Relaxed structures: amorphous C47B24H18N11 at 2.899 g/cm³

A learned potential made each cell by melting and quenching, and DFT then relaxed it at 0 K.

A cell of the glass, at a fixed density (B28C55H21N13), relaxed in r2SCAN+rVV10:
117
Lattice="8.7425 0 0 0 8.7425 0 0 0 8.7425" pbc="T T T"
H 7.46 0.426 0.034
H 4.506 0.884 0.022
B 3.221 6.018 0.048
N 8.394 5.174 0.181
H 8.005 7.438 0.241
C 1.648 2.867 0.346
B 6.713 7.271 0.391
C 4.402 3.052 0.513
N 3.808 7.313 0.538
C 1.981 5.38 0.647
B 2.803 8.426 0.553
B 3.1 2.238 0.821
H 8.485 4.323 0.765
H 5.623 0.387 0.96
C 1.078 1.624 0.984
B 5.266 4.924 0.962
B 8.09 6.385 1.018
B 2.139 3.974 1.229
H 6.597 1.62 1.347
C 6.795 2.686 1.285
H 6.856 6.285 1.282
C 6.029 8.207 1.379
C 5.444 3.37 1.53
H 3.639 5.595 1.825
B 4.669 7.4 1.813
B 8.647 1.682 1.941
C 2.286 1.495 2.033
B 1.562 6.052 1.992
C 2.653 0.107 2.063
C 4.651 5.788 2.144
N 0.253 6.672 2.071
N 7.987 2.946 2.157
H 0.085 8.363 2.187
H 2.594 6.785 2.364
N 8.188 0.387 2.491
H 6.92 5.052 2.544
C 6.783 8.456 2.622
C 2.407 3.732 2.729
N 3.92 8.466 2.711
H 6.2 1.612 2.926
C 1.75 5.02 3.137
B 2.59 7.741 3.138
C 2.11 2.387 3.239
B 5.183 3.463 3.23
C 4.517 5.003 3.449
C 7.251 5.553 3.444
B 8.521 6.418 3.443
C 6.107 0.711 3.505
B 7.944 3.461 3.481
B 6.869 7.158 3.566
B 4.593 0.701 3.744
C 3.078 4.618 3.759
B 8.328 0.444 4.061
N 4.535 2.382 4.06
C 6.587 3.523 4.14
H 1.631 0.484 4.225
C 0.78 5.092 4.156
B 1.044 2.439 4.328
C 8.237 7.612 4.436
H 4.891 7.668 4.375
B 3.176 2.006 4.482
N 5.651 7.005 4.464
C 0.308 3.789 4.645
C 5.251 5.604 4.606
C 2.423 7.307 4.579
C 0.834 0.994 4.746
C 6.973 1.02 4.701
C 6.593 4.933 4.671
C 3.795 0.538 5.093
N 6.676 2.423 5.184
C 2.775 4.243 5.219
B 1.483 6.27 5.171
B 6.788 7.449 5.394
H 4.691 5.498 5.521
B 5.178 2.397 5.591
N 2.901 3.021 5.632
C 0.453 7.455 5.592
C 3.146 8.053 5.595
C 6.839 0.159 5.939
C 0.759 0.186 5.988
B 8.557 4.112 6.13
C 7.217 5.074 6.066
C 2.181 5.184 6.159
C 4.519 1.113 6.254
B 7.55 2.773 6.352
C 4.002 7.203 6.496
C 7.183 6.518 6.605
B 2.155 0.211 6.692
N 5.167 3.479 6.656
C 8.154 0.056 6.776
C 5.607 0.279 6.841
B 6.067 4.491 6.911
C 8.416 7.284 6.899
B 3.31 5.927 6.99
H 0.972 2.37 7.134
C 2.941 2.77 7.068
C 1.124 4.494 7.091
C 5.121 7.641 7.096
C 3.274 1.286 7.209
C 1.593 3.118 7.613
C 7.615 2.161 7.723
C 4.17 3.504 7.712
H 5.892 0.753 7.789
H 2.585 6.576 7.769
C 6.132 6.723 7.775
B 0.78 6.997 7.868
C 8.178 0.833 8.042
C 4.179 4.992 8.092
H 7.709 5.021 8.196
C 5.642 5.314 8.166
C 0.95 5.472 8.279
H 6.603 3.74 8.374
H 4.395 7.598 8.486
C 1.51 8.239 8.453
N 3.504 1.008 8.643
C 0.748 0.617 8.722
N 7.121 2.92 8.671

A cell of the glass, at a fixed density (B28C55H21N13), relaxed in r2SCAN+rVV10:
117
Lattice="8.7425 0 0 0 8.7425 0 0 0 8.7425" pbc="T T T"
N 3.353 7.197 0.001
N 2.233 1.449 0.077
C 4.999 5.166 0.195
C 2.555 5.984 0.295
H 6.292 8.166 0.346
N 7.175 8.688 0.443
H 5.445 2.7 0.511
B 0.134 5.14 0.475
H 5.076 0.778 0.636
B 3.585 4.79 0.597
C 0.75 7.623 0.639
B 7.591 2.765 0.653
B 7.255 5.539 0.826
C 0.074 3.665 0.851
N 3.168 3.509 1.021
C 1.203 6.197 0.977
B 8.011 7.704 1.056
C 6.151 3.101 1.248
C 6.011 4.645 1.225
B 1.542 1.322 1.344
C 4.684 0.139 1.411
C 5.094 7.42 1.431
B 3.563 7.661 1.376
H 8.257 1.827 1.635
C 0.425 2.502 1.585
H 6.707 0.749 1.796
C 1.209 8.593 1.8
C 7.419 6.617 1.961
H 2.247 1.649 2.365
H 3.596 5.664 2.392
C 4.085 0.821 2.453
C 1.083 5.93 2.501
C 5.974 6.761 2.465
C 2.421 7.874 2.464
C 5.753 2.45 2.59
B 3.435 3.504 2.61
H 1.458 4.925 2.598
C 5.616 5.243 2.598
N 6.562 1.209 2.729
H 8.001 8.62 2.724
H 8.22 3.764 2.847
C 4.309 2.14 2.872
B 1.331 2.422 2.915
H 7.474 1.557 3.021
C 4.182 4.941 2.98
C 8.343 5.922 2.958
C 0.275 8.738 3.026
C 3.134 0.099 3.182
N 2.155 3.473 3.424
C 6.525 4.524 3.528
C 7.981 4.581 3.527
C 1.787 6.904 3.471
C 5.742 7.506 3.744
B 6.185 0.213 3.868
B 0.545 1.324 3.916
C 5.984 3.262 3.859
H 4.665 7.462 3.924
C 0.518 7.649 4.052
H 4.987 3.441 4.234
N 8.198 6.68 4.181
N 2.928 0.494 4.375
C 4.076 5.375 4.423
H 7.314 8.693 4.421
B 1.709 4.206 4.562
B 2.796 6.418 4.636
B 4.009 1.5 4.73
N 5.484 1.064 4.84
C 0.115 4.286 4.816
N 8.037 1.805 4.861
B 6.488 2.299 4.914
H 8.559 6.096 4.923
B 6.441 6.782 4.932
C 1.637 0.583 5.078
C 5.41 5.483 5.204
C 2.941 4.96 5.313
H 5.842 4.503 5.358
C 0.576 8.299 5.38
B 7.961 0.443 5.454
B 8.693 2.912 5.589
H 8.589 4.94 5.652
N 3.13 7.182 6.205
C 5.753 1.011 6.318
C 2.023 1.249 6.306
C 3.472 1.652 6.262
C 1.282 2.514 6.308
H 1.119 6.475 6.345
C 6.012 2.482 6.44
C 6.708 7.386 6.433
C 6.943 0.158 6.591
C 2.251 3.515 6.566
C 3.41 5.706 6.571
C 4.943 5.69 6.645
C 0.536 7.353 6.615
B 4.335 7.916 6.591
C 4.413 0.649 6.876
B 7.233 3.161 6.993
B 4.905 3.338 7.011
C 3.477 2.882 7.087
C 7.951 6.841 7.102
C 5.407 7.024 7.141
B 0.094 2.812 7.344
N 6.864 4.453 7.432
C 1.693 4.447 7.476
C 5.439 4.626 7.574
B 2.54 7.582 7.586
B 1.722 0.693 7.719
C 2.518 5.436 7.713
B 7.712 5.511 7.913
C 1.13 8.051 7.913
B 7.421 0.664 7.971
H 4.41 0.754 7.959
H 7.887 7.419 7.991
C 0.552 4.052 8.13
N 7.891 1.991 8.166
H 6.788 6.185 8.614
B 3.002 2.625 8.662
B 4.932 6.77 8.732

A cell of the glass, at a fixed density (B28C55H21N13), relaxed in r2SCAN+rVV10:
117
Lattice="8.7425 0 0 0 8.7425 0 0 0 8.7425" pbc="T T T"
N 3.308 0.499 0.009
N 1.214 7.713 0.027
C 5.201 7.115 0.202
C 0.826 5.425 0.292
C 8.552 1.415 0.359
C 8.195 6.14 0.358
B 3.18 2.093 0.549
C 3.856 6.6 0.512
C 6.462 0.494 0.733
B 4.071 8.175 0.84
C 7.929 0.159 0.851
H 5.879 5.513 0.893
B 0.976 3.287 1.122
B 5.693 1.784 1.291
C 6.513 3.088 1.26
H 1.256 5.475 1.268
B 5.667 8.09 1.37
C 0.072 2.215 1.578
H 4.245 4.294 1.566
H 2.623 4.477 1.632
C 7.646 5.772 1.63
B 1.05 7.633 1.583
H 8.191 4.134 1.742
N 6.428 5.367 1.721
H 2.553 0.346 1.893
C 7.777 3.173 1.992
B 3.461 6.785 1.953
C 2.923 2.398 2.118
C 2.065 3.663 2.078
C 8.612 8.531 2.157
N 2.07 6.98 2.278
B 0.69 1.099 2.369
B 6.03 4.12 2.371
C 2.205 1.15 2.537
H 7.103 1.438 2.563
C 4.531 4.04 2.593
N 8.472 5.851 2.686
C 5.145 1.63 2.769
C 6.105 7.899 2.884
B 4.826 0.128 2.962
C 4.125 2.675 3.071
C 7.139 3.276 3.335
C 7.585 8.181 3.275
C 6.541 1.847 3.405
C 1.616 4.06 3.42
C 3.922 4.978 3.466
C 4.239 6.36 3.453
C 5.687 6.728 3.529
B 1.899 6.928 3.648
B 0.302 4.895 3.669
B 8.022 6.764 3.775
C 2.495 0.643 3.889
H 8.587 1.358 3.981
H 1.684 8.654 4.009
B 7.321 0.728 4.127
C 3.758 8.618 4.107
N 6.616 6.072 4.197
C 2.902 4.473 4.297
C 7.947 4.001 4.434
C 3.281 7.172 4.368
B 1.699 3.066 4.516
B 6.547 4.592 4.467
N 0.741 6.59 4.469
B 4.015 3.177 4.718
C 2.151 1.629 4.92
H 4.303 0.234 4.986
H 2.639 5.149 5.099
B 8.497 1.602 5.237
C 5.41 3.923 5.319
C 8.422 3.105 5.528
H 7.429 7.413 5.537
N 7.293 0.713 5.627
C 1.057 0.992 5.716
C 2.749 7.13 5.734
C 3.215 2.265 5.833
N 1.103 3.548 5.813
H 4.299 5.74 5.776
H 7.876 5.661 5.819
C 1.259 7.042 5.758
H 1.021 4.554 5.987
C 0.587 8.366 6.113
B 6.124 1.406 6.203
C 5.075 5.133 6.206
C 7.813 8.204 6.156
H 3.797 1.483 6.298
C 6.032 2.925 6.301
H 5.914 5.844 6.256
C 7.529 3.111 6.675
B 2.152 2.956 6.765
C 8.306 5.816 6.785
H 2.734 4.534 6.887
C 0.827 6.224 6.884
C 3.252 7.411 7.018
H 4.307 7.634 6.975
C 1.202 0.599 7.099
N 5.343 0.576 7.068
N 7.338 7.98 7.519
C 4.737 4.639 7.559
B 5.394 3.26 7.794
C 3.313 4.837 7.779
B 7.77 4.069 7.945
C 7.436 5.604 7.919
B 2.306 8.53 7.891
B 6.34 0.192 8.002
B 4.384 1.137 7.973
B 7.653 2.314 8.015
B 6.378 6.785 7.964
C 0.793 1.528 8.127
C 2.992 6.267 8.072
C 1.65 2.727 8.203
C 1.518 6.375 8.193
H 5.197 5.234 8.313
N 6.693 3.25 8.649
C 0.56 3.993 8.615
H 2.963 4.302 8.645
N 4.553 2.338 8.686
B 8.369 7.737 8.695

A cell of the glass, at a fixed density (B27C53H21N12), relaxed in r2SCAN+rVV10:
113
Lattice="8.6187 0 0 0 8.6187 0 0 0 8.6187" pbc="T T T"
C 8.383 8.313 0.009
B 4.192 2.781 0.116
B 2.303 3.657 0.168
C 6.927 7.93 0.243
B 5.376 8.184 0.159
N 2.493 0.73 0.319
N 4.841 4.045 0.283
C 0.394 6.016 0.394
C 1.245 1.407 0.62
N 7.62 2.498 0.553
H 6.683 2.906 0.551
N 2.633 5.004 0.554
H 6.448 5.603 0.79
B 4.035 5.045 0.941
B 8.526 3.661 0.999
C 1.369 2.821 1.081
H 8.336 6.408 1.154
H 6.944 7.472 1.231
C 0.352 0.415 1.308
B 3.619 1.05 1.317
H 5.755 1.799 1.33
C 1.6 5.79 1.254
C 2.181 7.19 1.342
B 7.67 1.295 1.486
C 4.567 8.504 1.494
B 3.735 7.219 1.654
N 4.537 6.019 1.836
C 3.702 2.435 2.047
C 6.329 1.395 2.148
C 2.42 3.063 2.12
H 5.245 3.898 2.206
H 7.32 5.137 2.153
C 1.342 8.25 2.154
C 8.048 4.344 2.336
H 2.116 0.358 2.439
C 5.634 0.146 2.471
B 0.92 4.971 2.491
H 0.493 1.939 2.81
C 4.888 3.207 2.959
C 2.088 4.088 3.001
B 5.464 6.284 2.953
C 6.345 7.594 2.955
H 3.068 7.102 3.055
C 6.184 2.437 3.255
B 7.541 3.323 3.442
B 7.769 7.49 3.449
C 0.698 7.891 3.409
N 0.165 2.409 3.645
B 3.165 4.891 3.707
C 2.83 6.465 3.893
B 5.609 0.01 3.997
C 0.454 5.678 4.027
B 1.322 3.357 4.217
C 4.508 4.166 4.172
N 7.854 6.287 4.21
C 1.397 6.762 4.158
C 5.392 5.449 4.27
B 1.035 0.359 4.466
C 6.058 1.577 4.476
C 2.499 1.173 4.747
C 8.584 1.462 4.732
B 6.865 5.344 4.709
N 7.655 4.045 4.794
C 0.458 4.511 4.881
C 3.829 0.921 4.952
C 7.24 1.058 5.014
C 3.61 7.057 4.99
C 4.495 8.253 4.966
C 2.117 2.551 5.242
C 4.855 1.922 5.347
H 2.646 5.274 5.443
C 4.719 6.207 5.461
C 4.567 3.404 5.583
C 1.314 7.274 5.603
B 1.92 0.09 5.903
B 7.578 6.482 5.876
B 0.833 2.099 6
B 7.075 4.399 6.128
C 2.673 7.372 6.092
B 3.046 3.409 6.234
H 4.436 5.469 6.179
C 5.243 7.456 6.161
C 7.236 0.326 6.283
H 5.031 1.526 6.337
C 0.828 5.055 6.299
C 6.67 7.568 6.343
C 2.322 4.803 6.362
H 8.269 0.121 6.46
N 5.709 3.95 6.51
C 0.426 6.574 6.532
H 6.378 2.287 6.648
N 1.406 1.005 6.899
H 3.679 0.897 7.096
N 0.19 2.977 7.108
C 8.39 4.347 7.078
H 2.767 5.402 7.139
C 6.822 1.477 7.172
B 3.126 7.459 7.476
B 2.729 1.38 7.589
C 4.635 7.499 7.577
H 1.029 3.011 7.683
C 7.981 2.037 7.847
N 3.007 2.844 7.781
B 5.699 4.428 7.841
B 6.777 6.858 7.785
H 6.112 1.187 7.923
H 4.774 6.448 7.932
B 0.405 0.963 8.004
C 0.644 7.183 8.09
C 6.775 5.41 8.393
H 4.832 1.817 8.474
C 8.219 4.848 8.489
C 2.106 7.722 8.571

A cell of the glass, at a fixed density (B28C55H21N13), relaxed in r2SCAN+rVV10:
117
Lattice="8.7425 0 0 0 8.7425 0 0 0 8.7425" pbc="T T T"
N 0.89 8.486 0.096
H 2.719 0.288 0.211
H 6.824 4.826 0.326
C 2.031 6.21 0.281
C 8.21 6.566 0.331
B 4.795 0.131 0.606
H 8.152 3.16 0.57
C 1.263 3.894 0.601
N 3.35 8.364 0.612
N 5.657 7.573 0.737
N 3.21 2.213 0.917
B 1.754 2.372 0.877
H 6.835 2.624 0.892
B 4.586 6.474 0.881
C 4.347 4.972 1.115
H 8.344 0.833 1.208
C 0.215 8.667 1.336
H 5.883 3.604 1.521
C 8.07 7.491 1.561
H 7.45 5.234 1.655
C 1.802 5.829 1.77
B 6.651 8.07 1.783
C 5.037 0.962 1.906
B 7.237 2.108 1.852
C 1.21 4.466 1.917
C 4.019 2.003 2.04
B 3.329 5.752 1.985
C 5.165 4.189 2.091
N 1.43 1.675 2.187
B 3.202 8.259 2.165
C 6.471 0.856 2.348
C 1.045 0.375 2.531
H 1.954 3.913 2.504
C 4.012 6.975 2.472
C 7.541 5.383 2.726
N 3.838 0.727 2.786
N 8.079 2.83 2.818
B 8.649 4.277 2.809
C 4.313 3.167 2.878
C 1.279 6.586 2.893
B 6.096 5.134 3.007
B 8.282 6.756 2.961
B 5.371 6.953 3.043
H 6.181 7.838 3.019
H 3.369 3.634 3.14
C 1.93 7.856 3.084
B 0.653 2.171 3.364
H 6.172 3.257 3.603
C 6.746 1.021 3.845
C 0.524 0.722 3.949
B 7.141 2.578 4.001
C 1.55 5.616 4.091
B 4.035 6.458 4.092
B 5.097 2.787 4.16
C 5.576 6.006 4.161
B 3.998 0.664 4.306
C 1.282 3.167 4.34
C 0.647 4.456 4.283
C 7.942 0.285 4.44
N 7.876 7.51 4.375
C 2.943 5.413 4.521
C 5.487 1.22 4.619
C 2.23 7.882 4.608
H 5.235 4.697 4.785
C 3.725 7.854 4.836
C 1.57 0.387 5.09
B 8.138 4.492 5.134
B 6.606 6.722 5.076
C 2.79 1.375 5.217
C 2.274 2.812 5.164
C 1.692 6.613 5.193
N 4.878 3.777 5.274
C 7.362 3.221 5.42
B 3.438 4.171 5.38
B 8.72 6.798 5.479
N 7.692 5.722 5.741
C 8.212 0.799 5.856
C 5.773 1.16 5.967
C 4.274 7.44 6.142
N 5.656 7.494 6.116
B 6.021 3.526 6.177
C 8.104 2.247 6.285
C 0.698 0.169 6.4
C 2.546 3.621 6.437
C 7.063 1.131 6.64
C 3.346 1.175 6.626
B 2.245 6.231 6.553
C 0.224 7.536 6.777
C 4.748 1.056 6.89
H 0.723 4.747 6.961
H 6.015 7.333 7.04
H 2.901 0.265 7.074
C 1.81 4.794 7.05
B 7.281 5.759 7.242
C 3.399 7.034 7.184
B 2.807 2.452 7.42
H 6.089 5.733 7.374
B 0.214 2.783 7.527
N 6.022 3.408 7.571
C 7.976 7.056 7.695
B 1.058 0.661 7.805
H 6.971 3.204 7.837
H 4.183 4.781 7.767
C 6.824 0.763 8.015
N 1.357 2.005 8.087
C 5.358 0.946 8.184
B 5.109 2.524 8.185
H 7.184 8.484 8.169
B 0.845 7.066 8.398
C 2.194 4.787 8.504
C 3.757 2.945 8.586
C 7.786 5.105 8.635
H 7.418 1.35 8.697
C 8.672 3.849 8.651
C 3.664 4.401 8.65
C 3.354 7.002 8.708
H 6.2 7.311 8.667

A cell of the glass, at a fixed density (B28C55H21N13), relaxed in r2SCAN+rVV10:
117
Lattice="8.7425 0 0 0 8.7425 0 0 0 8.7425" pbc="T T T"
B 3.287 6.101 0.025
N 4.221 4.777 0.085
C 6.731 6.436 0.272
B 7.78 0.057 0.416
C 6.352 0.634 0.426
B 3.473 0.984 0.377
H 0.545 1.75 0.357
C 5.318 8.398 0.407
H 1.435 8.589 0.537
H 8.392 4.025 0.799
C 7.888 7.326 0.761
C 0.424 6.583 0.866
C 3.621 2.357 1.019
H 6.104 3.092 1.109
N 1.814 4.751 1.052
C 3.145 7.227 1.135
C 4.088 8.426 1.074
B 1.602 7.586 1.171
B 2.379 3.581 1.414
B 4.957 4.922 1.399
C 6.081 6.001 1.529
H 2.074 1.123 1.596
H 5.598 6.93 1.815
H 7.901 1.635 1.859
C 5.521 3.556 1.905
B 0.973 5.574 1.965
N 8.48 2.407 2.153
B 8.17 8.09 2.151
C 4.511 2.503 2.253
C 0.986 8.325 2.418
B 4.615 0.089 2.532
B 7.964 3.662 2.488
C 1.686 0.817 2.582
B 1.034 2.146 2.605
N 4.167 5.422 2.622
B 3.349 6.761 2.648
N 5.344 1.32 2.695
C 2.049 3.255 2.843
C 6.499 3.942 2.949
C 6.588 5.515 2.933
C 0.124 4.746 3.015
H 3.514 4.758 2.993
H 2.581 0.726 3.181
C 1.949 6.292 3.241
B 3.424 2.977 3.259
N 4.229 7.844 3.421
C 7.416 8.259 3.428
B 6.478 1.725 3.504
H 6.39 7.936 3.499
B 5.246 5.736 3.556
C 7.894 5.718 3.634
C 1.055 7.456 3.622
C 1.24 4.135 3.828
C 8.338 7.119 3.84
C 7.622 0.863 4.029
C 6.342 3.107 4.254
C 2.025 5.312 4.308
B 0.367 1.47 4.513
H 4.712 1.748 4.498
C 3.675 3.452 4.63
H 7.709 5.237 4.664
H 3.247 0.96 4.766
C 0.939 3.058 4.846
C 4.947 2.724 4.908
N 4.87 5.924 4.908
B 4.289 7.627 4.863
H 7.001 0.872 4.957
C 1.53 7.939 5.019
B 3.718 4.938 5.071
N 1.281 0.636 5.241
B 8.168 6.745 5.335
C 2.398 2.84 5.411
C 2.53 1.341 5.5
C 7.245 3.343 5.482
C 2.879 7.446 5.528
B 2.365 5.964 5.739
C 8.579 3.515 5.756
B 6.006 5.806 5.83
C 0.838 6.931 5.942
N 6.898 6.912 5.933
N 5.137 8.546 5.911
H 7.958 0.172 6.112
B 5.978 0.995 6.119
C 5.294 2.417 6.304
H 4.322 0.153 6.475
N 3.364 4.96 6.482
H 2.822 7.871 6.522
H 8.697 1.92 6.714
C 6.374 3.35 6.706
N 7.245 0.497 6.757
C 3.08 1.273 6.848
B 2.807 3.581 6.782
B 6.329 7.883 6.837
C 0.271 4.141 6.987
C 6.023 4.819 6.989
H 4.018 7.28 7.055
C 4.056 2.36 7.164
B 4.565 5.261 7.42
C 0.722 7.307 7.368
C 8.029 1.574 7.481
H 8.406 7.539 7.45
C 8.407 5.214 7.631
C 1.607 3.927 7.665
N 4.431 6.706 7.764
C 2.588 0.662 7.912
C 7.075 2.677 7.929
C 7.038 5.294 8.035
B 1.273 8.638 8.074
C 5.678 7.342 8.238
C 0.685 6.071 8.26
H 1.366 3.135 8.374
C 1.886 5.241 8.448
C 0.117 0.945 8.52
C 4.607 2.109 8.537
B 3.833 3.452 8.561
B 7.749 3.954 8.574
C 6.041 1.872 8.694
